Relaxed structures from a DFT study of interstitial F at the 30° Shockley partial in Ge (Fd-3m)

They can include metastable forms and reference structures, such as a clean host or a free molecule. Learned potentials proposed many of the starting structures, and made any amorphous part.

The defect in the perfect supercell (FGe576, charge +1), relaxed in r2SCAN:
577
Lattice="20.8635 -19.6703 0 20.8635 19.6703 0 0 0 16.0607" pbc="T T T"
Ge 20.866 -17.208 0.001
Ge 23.182 -16.394 0.001
Ge 16.223 -13.932 0.001
Ge 23.17 -13.938 0.002
Ge 18.54 -13.113 0.001
Ge 25.485 -13.125 0.003
Ge 11.589 -10.656 -0.001
Ge 18.535 -10.655 0.001
Ge 25.467 -10.67 0.004
Ge 27.779 -9.854 0.012
Ge 13.905 -9.835 0
Ge 20.851 -9.836 0.001
Ge 13.904 -7.377 0
Ge 20.842 -7.378 0.002
Ge 27.67 -7.398 0.049
Ge 9.275 -6.557 -0.001
Ge 16.22 -6.556 0
Ge 23.155 -6.556 0.005
Ge 9.276 -4.099 0
Ge 16.224 -4.098 0
Ge 23.17 -4.098 0.002
Ge 37.134 -4.076 0.011
Ge 4.647 -3.278 0
Ge 11.592 -3.278 0
Ge 18.541 -3.277 0
Ge 25.488 -3.278 0.003
Ge 4.643 -0.82 0.001
Ge 11.593 -0.82 0
Ge 18.544 -0.819 0
Ge 25.496 -0.82 0
Ge 39.427 -0.807 0.003
Ge 0.015 0.006 0.002
Ge 6.96 0 0
Ge 13.91 0.001 -0.001
Ge 20.862 0 0
Ge 27.815 -0.003 0
Ge 34.777 0.003 0.002
Ge 6.956 2.458 0.001
Ge 13.911 2.459 -0.001
Ge 20.864 2.458 0
Ge 27.818 2.456 -0.001
Ge 34.772 2.462 0.001
Ge 9.274 3.277 0
Ge 16.229 3.277 -0.001
Ge 23.182 3.277 0
Ge 30.136 3.275 -0.001
Ge 37.092 3.281 0.001
Ge 9.271 5.736 0.002
Ge 16.233 5.735 0.001
Ge 23.184 5.736 0
Ge 30.136 5.734 -0.001
Ge 18.55 6.556 0
Ge 25.502 6.554 0
Ge 32.453 6.555 0
Ge 11.592 9.02 0.017
Ge 18.557 9.014 0.002
Ge 25.504 9.013 0
Ge 20.874 9.835 0.001
Ge 27.82 9.833 0
Ge 20.884 12.293 0.003
Ge 27.823 12.292 0
Ge 16.337 13.131 0.035
Ge 23.198 13.114 0.001
Ge 23.194 15.573 0.001
Ge 18.583 16.406 0.006
Ge 29.956 -6.571 0.088
Ge 14.041 12.286 0.075
Ge 19.705 -16.391 2.008
Ge 19.697 -13.934 2.009
Ge 26.653 -13.938 2.009
Ge 15.064 -13.113 2.008
Ge 22.013 -13.117 2.01
Ge 15.062 -10.655 2.008
Ge 22.005 -10.66 2.01
Ge 28.96 -10.663 2.011
Ge 10.431 -9.836 2.007
Ge 17.378 -9.834 2.009
Ge 24.319 -9.84 2.014
Ge 10.432 -7.378 2.006
Ge 17.375 -7.376 2.009
Ge 24.28 -7.383 2.028
Ge 31.285 -7.394 1.996
Ge 12.747 -6.556 2.006
Ge 19.69 -6.556 2.01
Ge 33.608 -6.543 1.996
Ge 5.803 -4.099 2.008
Ge 12.75 -4.098 2.007
Ge 19.698 -4.098 2.009
Ge 26.651 -4.097 2.008
Ge 33.629 -4.09 2.011
Ge 8.119 -3.279 2.008
Ge 15.067 -3.277 2.007
Ge 22.015 -3.277 2.01
Ge 28.981 -3.287 2.001
Ge 35.948 -3.271 2.01
Ge 1.17 -0.817 2.01
Ge 8.117 -0.82 2.008
Ge 15.068 -0.819 2.007
Ge 22.02 -0.819 2.008
Ge 28.978 -0.826 2.004
Ge 35.94 -0.813 2.008
Ge 3.486 0.001 2.009
Ge 10.434 0 2.007
Ge 17.386 0.001 2.007
Ge 24.338 0 2.008
Ge 31.298 -0.006 2.005
Ge 38.258 0.004 2.008
Ge 3.479 2.458 2.009
Ge 10.433 2.458 2.008
Ge 17.388 2.459 2.007
Ge 24.341 2.458 2.007
Ge 31.297 2.454 2.005
Ge 38.251 2.462 2.008
Ge 5.796 3.276 2.009
Ge 12.751 3.278 2.006
Ge 19.706 3.278 2.007
Ge 26.659 3.275 2.007
Ge 33.613 3.28 2.008
Ge 12.752 5.737 2.008
Ge 19.708 5.736 2.008
Ge 26.66 5.734 2.007
Ge 33.611 5.738 2.008
Ge 8.107 6.55 2.009
Ge 15.071 6.556 2.006
Ge 22.026 6.556 2.008
Ge 28.978 6.554 2.007
Ge 15.074 9.016 2.009
Ge 22.03 9.014 2.009
Ge 28.978 9.012 2.007
Ge 10.416 9.824 2.016
Ge 17.397 9.835 2.009
Ge 24.347 9.833 2.008
Ge 17.448 12.293 2.043
Ge 24.351 12.292 2.01
Ge 19.751 13.12 2.023
Ge 26.667 13.113 2.008
Ge 19.729 15.577 2.015
Ge 22.043 16.396 2.011
Ge 26.577 -6.553 2.055
Ge 20.864 -17.211 4.015
Ge 23.182 -16.393 4.016
Ge 16.222 -13.933 4.016
Ge 23.176 -13.935 4.016
Ge 18.539 -13.114 4.016
Ge 25.494 -13.116 4.016
Ge 11.588 -10.656 4.015
Ge 18.534 -10.656 4.016
Ge 25.487 -10.658 4.017
Ge 13.904 -9.835 4.015
Ge 20.849 -9.836 4.018
Ge 27.805 -9.838 4.018
Ge 13.902 -7.377 4.014
Ge 20.835 -7.378 4.024
Ge 27.806 -7.38 4.017
Ge 9.277 -6.557 4.014
Ge 16.216 -6.555 4.014
Ge 23.144 -6.555 4.032
Ge 30.131 -6.558 4.009
Ge 9.277 -4.099 4.015
Ge 16.223 -4.097 4.015
Ge 23.174 -4.097 4.016
Ge 30.138 -4.101 4.012
Ge 37.103 -4.096 4.017
Ge 4.648 -3.278 4.017
Ge 11.593 -3.278 4.015
Ge 18.54 -3.276 4.016
Ge 25.495 -3.276 4.017
Ge 32.456 -3.277 4.016
Ge 4.644 -0.82 4.016
Ge 11.593 -0.82 4.015
Ge 18.544 -0.818 4.015
Ge 25.497 -0.819 4.016
Ge 32.458 -0.819 4.014
Ge 39.415 -0.818 4.016
Ge 0.006 0.001 4.016
Ge 6.96 -0.001 4.016
Ge 13.91 0.001 4.014
Ge 20.861 0.001 4.015
Ge 27.818 -0.005 4.013
Ge 34.776 0.002 4.015
Ge 6.956 2.457 4.016
Ge 13.911 2.459 4.014
Ge 20.864 2.459 4.015
Ge 27.819 2.454 4.013
Ge 34.773 2.459 4.015
Ge 9.273 3.276 4.015
Ge 16.228 3.279 4.014
Ge 23.182 3.277 4.015
Ge 30.137 3.274 4.013
Ge 37.09 3.279 4.016
Ge 9.27 5.734 4.016
Ge 16.23 5.738 4.015
Ge 23.185 5.735 4.015
Ge 30.136 5.733 4.014
Ge 11.589 6.553 4.015
Ge 18.549 6.555 4.016
Ge 25.503 6.553 4.015
Ge 32.452 6.556 4.015
Ge 11.59 9.01 4.018
Ge 18.552 9.013 4.017
Ge 25.505 9.012 4.015
Ge 13.907 9.834 4.013
Ge 20.871 9.834 4.016
Ge 27.821 9.832 4.015
Ge 13.907 12.291 4.006
Ge 20.891 12.292 4.028
Ge 27.825 12.291 4.014
Ge 16.231 13.117 4.015
Ge 23.203 13.114 4.022
Ge 23.196 15.572 4.018
Ge 18.557 16.395 4.016
Ge 19.704 -16.392 6.022
Ge 19.7 -13.934 6.023
Ge 26.655 -13.936 6.022
Ge 15.063 -13.114 6.023
Ge 22.017 -13.115 6.023
Ge 15.06 -10.656 6.023
Ge 22.011 -10.657 6.023
Ge 28.97 -10.659 6.022
Ge 10.431 -9.836 6.022
Ge 17.376 -9.835 6.023
Ge 24.328 -9.837 6.023
Ge 31.288 -9.838 6.021
Ge 10.432 -7.378 6.022
Ge 17.367 -7.377 6.024
Ge 24.328 -7.379 6.023
Ge 31.292 -7.38 6.018
Ge 12.747 -6.556 6.022
Ge 19.677 -6.555 6.025
Ge 26.649 -6.557 6.023
Ge 33.611 -6.556 6.017
Ge 5.806 -4.1 6.023
Ge 12.75 -4.098 6.022
Ge 19.698 -4.097 6.023
Ge 26.655 -4.099 6.022
Ge 33.62 -4.098 6.019
Ge 8.121 -3.279 6.023
Ge 15.066 -3.277 6.023
Ge 22.017 -3.275 6.023
Ge 28.975 -3.281 6.021
Ge 35.938 -3.276 6.021
Ge 1.165 -0.819 6.022
Ge 8.119 -0.821 6.022
Ge 15.068 -0.818 6.022
Ge 22.02 -0.818 6.023
Ge 28.978 -0.822 6.022
Ge 35.937 -0.818 6.022
Ge 3.483 0 6.022
Ge 10.435 0 6.022
Ge 17.385 0.002 6.022
Ge 24.338 0.001 6.023
Ge 31.296 -0.001 6.021
Ge 38.255 0.002 6.022
Ge 3.478 2.458 6.022
Ge 10.433 2.458 6.022
Ge 17.387 2.46 6.022
Ge 24.341 2.458 6.022
Ge 31.296 2.457 6.022
Ge 38.25 2.46 6.022
Ge 5.796 3.277 6.022
Ge 12.751 3.277 6.022
Ge 19.705 3.278 6.023
Ge 26.661 3.273 6.022
Ge 33.613 3.278 6.022
Ge 12.751 5.734 6.021
Ge 19.708 5.736 6.023
Ge 26.661 5.732 6.022
Ge 33.611 5.736 6.022
Ge 8.109 6.554 6.022
Ge 15.068 6.557 6.021
Ge 22.026 6.554 6.023
Ge 28.978 6.553 6.022
Ge 15.071 9.015 6.021
Ge 22.029 9.012 6.023
Ge 28.979 9.011 6.022
Ge 17.39 9.835 6.022
Ge 24.347 9.832 6.023
Ge 17.39 12.293 6.023
Ge 24.36 12.29 6.024
Ge 19.711 13.115 6.022
Ge 26.673 13.112 6.023
Ge 19.716 15.573 6.022
Ge 22.033 16.393 6.022
Ge 20.864 -17.211 8.03
Ge 23.182 -16.393 8.03
Ge 16.223 -13.933 8.029
Ge 23.176 -13.935 8.03
Ge 18.54 -13.114 8.029
Ge 25.494 -13.116 8.029
Ge 11.588 -10.656 8.03
Ge 18.535 -10.656 8.029
Ge 25.488 -10.658 8.029
Ge 13.904 -9.835 8.03
Ge 20.85 -9.836 8.028
Ge 27.806 -9.838 8.026
Ge 13.901 -7.377 8.031
Ge 20.839 -7.378 8.024
Ge 27.806 -7.38 8.029
Ge 9.277 -6.558 8.031
Ge 16.215 -6.555 8.032
Ge 23.151 -6.555 8.018
Ge 30.129 -6.557 8.026
Ge 9.277 -4.099 8.03
Ge 16.223 -4.097 8.03
Ge 23.176 -4.097 8.03
Ge 30.138 -4.1 8.029
Ge 37.102 -4.096 8.026
Ge 4.647 -3.278 8.028
Ge 11.593 -3.278 8.03
Ge 18.54 -3.276 8.03
Ge 25.496 -3.276 8.029
Ge 32.456 -3.276 8.023
Ge 4.643 -0.82 8.029
Ge 11.593 -0.82 8.03
Ge 18.544 -0.818 8.03
Ge 25.498 -0.819 8.029
Ge 32.458 -0.818 8.028
Ge 39.415 -0.818 8.029
Ge 0.006 0.001 8.029
Ge 6.96 -0.001 8.029
Ge 13.91 0.001 8.03
Ge 20.861 0.001 8.03
Ge 27.818 -0.005 8.03
Ge 34.776 0.002 8.028
Ge 6.956 2.457 8.029
Ge 13.911 2.459 8.03
Ge 20.864 2.459 8.03
Ge 27.82 2.454 8.031
Ge 34.773 2.46 8.029
Ge 9.273 3.276 8.029
Ge 16.228 3.279 8.03
Ge 23.182 3.277 8.03
Ge 30.137 3.274 8.03
Ge 37.09 3.279 8.029
Ge 9.27 5.734 8.028
Ge 16.23 5.737 8.028
Ge 23.185 5.735 8.03
Ge 30.136 5.733 8.03
Ge 11.589 6.552 8.028
Ge 18.548 6.556 8.029
Ge 25.503 6.553 8.03
Ge 32.452 6.556 8.03
Ge 11.591 9.009 8.023
Ge 18.551 9.014 8.028
Ge 25.505 9.011 8.03
Ge 13.907 9.834 8.028
Ge 20.87 9.834 8.029
Ge 27.822 9.832 8.03
Ge 13.909 12.291 8.027
Ge 20.884 12.292 8.02
Ge 27.826 12.291 8.031
Ge 16.231 13.117 8.03
Ge 23.199 13.114 8.025
Ge 23.195 15.572 8.027
Ge 18.557 16.395 8.028
Ge 19.705 -16.391 10.037
Ge 19.698 -13.934 10.037
Ge 26.653 -13.937 10.036
Ge 15.065 -13.112 10.037
Ge 22.014 -13.116 10.036
Ge 15.062 -10.655 10.037
Ge 22.006 -10.659 10.036
Ge 28.961 -10.663 10.033
Ge 10.431 -9.836 10.038
Ge 17.378 -9.834 10.037
Ge 24.321 -9.839 10.032
Ge 10.432 -7.378 10.039
Ge 17.375 -7.376 10.037
Ge 24.291 -7.382 10.023
Ge 31.289 -7.395 10.033
Ge 12.747 -6.556 10.039
Ge 19.69 -6.556 10.035
Ge 26.593 -6.554 10.002
Ge 33.605 -6.542 10.03
Ge 5.803 -4.1 10.037
Ge 12.75 -4.098 10.038
Ge 19.698 -4.097 10.037
Ge 26.654 -4.097 10.038
Ge 33.629 -4.088 10.027
Ge 8.119 -3.279 10.037
Ge 15.066 -3.277 10.038
Ge 22.015 -3.277 10.036
Ge 28.983 -3.285 10.041
Ge 35.948 -3.27 10.033
Ge 1.17 -0.817 10.035
Ge 8.117 -0.821 10.037
Ge 15.068 -0.819 10.038
Ge 22.02 -0.819 10.037
Ge 28.979 -0.824 10.04
Ge 35.94 -0.813 10.036
Ge 3.486 0.001 10.036
Ge 10.434 -0.001 10.037
Ge 17.385 0.001 10.037
Ge 24.338 -0.001 10.037
Ge 31.298 -0.004 10.038
Ge 38.258 0.005 10.036
Ge 3.479 2.458 10.036
Ge 10.433 2.458 10.037
Ge 17.388 2.459 10.037
Ge 24.341 2.457 10.038
Ge 31.297 2.456 10.039
Ge 38.251 2.462 10.037
Ge 5.796 3.276 10.036
Ge 12.751 3.277 10.037
Ge 19.706 3.278 10.037
Ge 26.659 3.275 10.037
Ge 33.613 3.28 10.036
Ge 12.751 5.735 10.035
Ge 19.708 5.736 10.037
Ge 26.661 5.734 10.038
Ge 33.611 5.738 10.037
Ge 8.107 6.55 10.036
Ge 15.07 6.554 10.037
Ge 22.026 6.555 10.037
Ge 28.978 6.553 10.038
Ge 15.072 9.014 10.033
Ge 22.029 9.013 10.036
Ge 28.978 9.012 10.038
Ge 10.418 9.823 10.025
Ge 17.394 9.835 10.037
Ge 24.347 9.833 10.037
Ge 17.433 12.293 10.012
Ge 24.351 12.291 10.035
Ge 19.741 13.119 10.028
Ge 26.667 13.112 10.037
Ge 19.727 15.577 10.03
Ge 22.041 16.395 10.034
Ge 20.866 -17.208 12.044
Ge 23.183 -16.394 12.044
Ge 16.223 -13.931 12.044
Ge 23.171 -13.937 12.044
Ge 18.541 -13.112 12.044
Ge 25.487 -13.123 12.043
Ge 11.589 -10.656 12.046
Ge 18.535 -10.655 12.044
Ge 25.471 -10.667 12.043
Ge 27.785 -9.851 12.034
Ge 13.905 -9.835 12.045
Ge 20.851 -9.836 12.044
Ge 13.905 -7.377 12.046
Ge 20.842 -7.378 12.043
Ge 27.704 -7.393 12.009
Ge 9.275 -6.557 12.046
Ge 16.22 -6.556 12.045
Ge 23.155 -6.556 12.041
Ge 30.002 -6.561 11.961
Ge 9.276 -4.099 12.045
Ge 16.224 -4.098 12.045
Ge 23.171 -4.098 12.044
Ge 37.13 -4.078 12.033
Ge 4.646 -3.278 12.044
Ge 11.592 -3.278 12.046
Ge 18.541 -3.277 12.045
Ge 25.489 -3.278 12.043
Ge 32.474 -3.29 12.04
Ge 4.642 -0.82 12.044
Ge 11.593 -0.82 12.045
Ge 18.544 -0.819 12.045
Ge 25.496 -0.82 12.045
Ge 32.459 -0.825 12.047
Ge 39.425 -0.808 12.042
Ge 0.014 0.005 12.043
Ge 6.959 -0.001 12.044
Ge 13.91 0.001 12.045
Ge 20.862 0 12.045
Ge 27.815 -0.003 12.044
Ge 34.779 0.006 12.043
Ge 6.955 2.457 12.044
Ge 13.911 2.459 12.045
Ge 20.864 2.458 12.045
Ge 27.818 2.456 12.045
Ge 34.773 2.463 12.043
Ge 9.274 3.276 12.045
Ge 16.229 3.277 12.044
Ge 23.182 3.277 12.045
Ge 30.136 3.275 12.045
Ge 37.093 3.282 12.044
Ge 9.268 5.735 12.043
Ge 16.233 5.735 12.043
Ge 23.184 5.735 12.045
Ge 30.136 5.734 12.045
Ge 11.591 6.552 12.045
Ge 18.55 6.555 12.045
Ge 25.502 6.554 12.045
Ge 32.453 6.556 12.045
Ge 11.589 9.014 12.025
Ge 18.556 9.014 12.042
Ge 25.504 9.013 12.045
Ge 20.874 9.835 12.044
Ge 27.82 9.833 12.045
Ge 14 12.277 11.967
Ge 20.884 12.293 12.041
Ge 27.823 12.292 12.045
Ge 16.308 13.128 12.022
Ge 23.198 13.114 12.044
Ge 23.194 15.572 12.044
Ge 18.58 16.403 12.039
Ge 30.137 -4.103 12.063
Ge 13.918 9.82 12.053
Ge 33.748 -3.945 14.048
Ge 19.719 -16.375 14.053
Ge 26.632 -13.954 14.053
Ge 19.705 -13.922 14.053
Ge 15.065 -13.114 14.053
Ge 22.02 -13.11 14.053
Ge 15.062 -10.656 14.053
Ge 22.008 -10.654 14.053
Ge 28.911 -10.704 14.053
Ge 10.431 -9.836 14.053
Ge 17.379 -9.835 14.053
Ge 24.323 -9.838 14.053
Ge 30.689 -7.581 14.059
Ge 10.432 -7.378 14.053
Ge 17.375 -7.377 14.053
Ge 24.3 -7.38 14.052
Ge 12.748 -6.557 14.053
Ge 19.69 -6.556 14.053
Ge 26.609 -6.557 14.053
Ge 34.212 -6.334 14.055
Ge 5.803 -4.099 14.053
Ge 12.75 -4.098 14.053
Ge 19.698 -4.098 14.053
Ge 26.641 -4.1 14.053
Ge 8.119 -3.278 14.053
Ge 15.067 -3.277 14.053
Ge 22.015 -3.278 14.053
Ge 28.959 -3.279 14.053
Ge 36.053 -3.175 14.052
Ge 1.166 -0.82 14.053
Ge 8.117 -0.82 14.053
Ge 15.068 -0.819 14.053
Ge 22.02 -0.82 14.053
Ge 28.975 -0.819 14.052
Ge 35.982 -0.741 14.053
Ge 3.482 -0.005 14.053
Ge 10.434 0 14.053
Ge 17.386 0 14.053
Ge 24.337 0 14.053
Ge 31.295 -0.005 14.052
Ge 38.295 0.043 14.053
Ge 3.472 2.451 14.053
Ge 10.433 2.458 14.053
Ge 17.388 2.459 14.052
Ge 24.341 2.458 14.053
Ge 31.297 2.455 14.052
Ge 38.268 2.489 14.053
Ge 5.788 3.263 14.053
Ge 12.751 3.277 14.053
Ge 19.706 3.278 14.053
Ge 26.659 3.276 14.053
Ge 33.613 3.278 14.053
Ge 12.753 5.737 14.052
Ge 19.709 5.736 14.053
Ge 26.66 5.734 14.053
Ge 33.611 5.736 14.053
Ge 8.085 6.517 14.053
Ge 15.074 6.549 14.052
Ge 22.026 6.556 14.053
Ge 28.977 6.554 14.053
Ge 15.09 9.007 14.052
Ge 22.029 9.014 14.053
Ge 28.978 9.013 14.053
Ge 10.388 9.726 14.051
Ge 17.405 9.835 14.053
Ge 24.347 9.834 14.053
Ge 17.425 12.293 14.053
Ge 24.352 12.292 14.053
Ge 19.736 13.118 14.052
Ge 26.667 13.113 14.053
Ge 19.724 15.576 14.053
Ge 22.039 16.393 14.053
F 32.345 -6.658 14.218
Ge 30.132 -4.113 16.041
Ge 13.923 9.829 16.049
Ge 32.471 -3.297 16.059
Ge 32.456 -0.831 16.056
Ge 11.594 6.557 16.059
